Relaxed point defects in Ca5AuCu4N5 (P42/m)

Each is one defect in a periodic cell, named by the atoms that it adds and removes. Nearby atoms may have rearranged, and its site needn't be the most stable one. Unless it was free, the lattice is the bulk crystal's, which may come from another functional.

Au in place of one Ca atom (Au5Ca19Cu16N20, charge -1), loosely relaxed in r2SCAN:
60
Lattice="0 8.3313 -6.741 8.3313 0 -6.741 -8.3313 0 -6.741" pbc="T T T"
N -0.828 6.525 -16.879
Ca 0.85 5.812 -15.191
Ca -2.498 7.476 -15.196
N -6.62 7.221 -13.798
Cu 1.638 3.35 -13.462
N -0.008 4.168 -13.47
N -3.29 5.831 -13.507
N 5.042 5.796 -13.514
Cu 3.411 6.618 -13.475
N 1.814 7.453 -13.525
Cu -1.647 5.012 -13.437
Cu -4.939 6.662 -13.433
Ca -7.464 5.866 -11.858
Au 3.233 1.121 -11.771
Ca -0.849 2.501 -11.775
Ca 4.199 4.109 -11.801
Ca -4.197 4.171 -11.84
Ca 0.853 5.821 -11.838
Ca -2.579 7.521 -11.814
Ca 5.824 7.474 -11.797
Cu 1.757 3.33 -10.291
Au 0.005 0.066 -10.156
N -2.614 3.302 -10.16
Cu -6.639 3.413 -10.182
Cu -1.786 4.931 -10.208
N 2.544 5.004 -10.194
Cu 3.362 6.647 -10.182
N 4.146 0.024 -10.073
Cu -3.374 1.633 -10.1
N 5.842 3.297 -10.083
Cu 6.658 4.93 -10.107
N -5.838 5.068 -10.147
N -0.905 6.506 -10.115
Cu -5.003 6.701 -10.145
N 4.169 8.301 -10.111
Cu 5.067 1.643 -9.965
N 0.659 1.955 -9.867
Ca 2.45 0.907 -8.52
Ca -4.213 4.179 -8.46
Ca 0.803 5.661 -8.518
Ca -5.83 0.772 -8.371
Ca 7.497 2.513 -8.385
Ca -0.978 2.569 -8.368
Ca 4.154 4.199 -8.436
Ca -2.511 7.468 -8.425
Cu -3.388 1.741 -6.909
Au 0.006 0.024 -6.781
Cu 4.914 1.705 -6.781
N -5.071 2.495 -6.777
N 3.271 2.529 -6.777
N -1.824 0.865 -6.666
N 6.528 0.879 -6.712
Cu 1.621 3.325 -6.689
N -0.029 4.137 -6.709
Cu -1.664 4.973 -6.689
Au 0.028 8.29 -6.749
Ca 2.537 0.846 -5.058
Ca -0.845 2.513 -5.031
Au -0.036 0.002 -3.444
N 0.925 1.781 -3.278
